Relaxed point defects in Hf3ZrC2 (R-3m)

Each is one defect in a periodic cell, named by the atoms that it adds and removes. Nearby atoms may have rearranged, and its site needn't be the most stable one. Unless it was free, the lattice is the bulk crystal's, which may come from another functional.

One interstitial O atom (C24Hf36OZr12), relaxed in r2SCAN with the lattice free:
73
Lattice="-3.3454 -1.9315 10.5755 -3.1915 9.55 -21.1227 6.6748 -7.5389 -21.1227" pbc="T T T"
Hf 3.461 0.109 -35.748
Hf 1.828 2.938 -35.748
Hf 1.793 1.032 -32.92
C 3.423 0.073 -31.697
C 1.779 2.922 -31.697
Hf 1.787 -0.883 -30.464
Hf 0.132 1.984 -30.464
Zr 0.108 0.058 -27.696
C 1.763 -0.885 -26.411
C 0.118 1.964 -26.411
Hf 5.046 -4.676 -25.189
Hf 1.748 1.006 -25.188
Hf -1.523 6.702 -25.189
Zr 3.417 -1.824 -25.119
Zr 0.132 3.865 -25.119
Hf 3.37 -3.774 -22.362
Hf 1.713 -0.9 -22.361
Hf 0.08 1.929 -22.361
Hf -1.581 4.8 -22.362
C 5.019 -4.706 -21.145
C 3.376 -1.856 -21.139
C 1.732 0.996 -21.148
C 0.084 3.846 -21.139
C -1.563 6.694 -21.145
Hf 1.72 -2.809 -19.901
Hf -1.569 2.888 -19.901
Zr 3.377 -5.65 -19.835
Zr 0.089 0.047 -19.836
Zr -3.201 5.744 -19.835
Hf 1.695 -4.702 -17.073
Hf 0.064 -1.878 -17.068
Hf -1.591 0.989 -17.068
Hf -3.222 3.814 -17.073
C 3.357 -5.657 -15.846
C 1.714 -2.807 -15.84
C 0.077 0.041 -15.847
C -1.571 2.882 -15.84
C -3.218 5.73 -15.846
Hf 3.363 -3.738 -14.624
Hf 1.73 -0.872 -14.62
Hf 0.113 1.929 -14.62
Hf -1.553 4.776 -14.624
Zr 3.317 -5.688 -11.867
Zr 0.051 0.026 -11.862
Zr -3.265 5.711 -11.867
Hf 1.687 -2.837 -11.797
Hf -1.61 2.874 -11.797
C 3.326 -3.781 -10.575
C 1.68 -0.926 -10.576
C 0.041 1.912 -10.576
C -1.608 4.765 -10.575
Hf 1.692 -4.742 -9.337
Hf 0.035 -1.87 -9.342
Hf -1.599 0.96 -9.342
Hf -3.257 3.831 -9.337
Zr 0.011 -3.795 -6.576
Zr -3.278 1.901 -6.576
Hf 1.668 -6.635 -6.509
Hf -1.615 -0.936 -6.547
Hf -4.909 4.757 -6.509
C 1.666 -4.739 -5.287
C 0.017 -1.886 -5.287
C -1.621 0.952 -5.287
C -3.268 3.807 -5.287
Zr 0.007 0 -4.001
O -1.644 -0.953 -2.644
Hf -0.055 -1.903 -1.243
Hf -1.672 0.898 -1.243
C -0.019 -0.015 -0.016
Hf -1.672 -0.969 1.26
Hf -1.688 -2.865 4.055
Hf -3.322 -0.035 4.055
C -1.674 -0.97 5.285
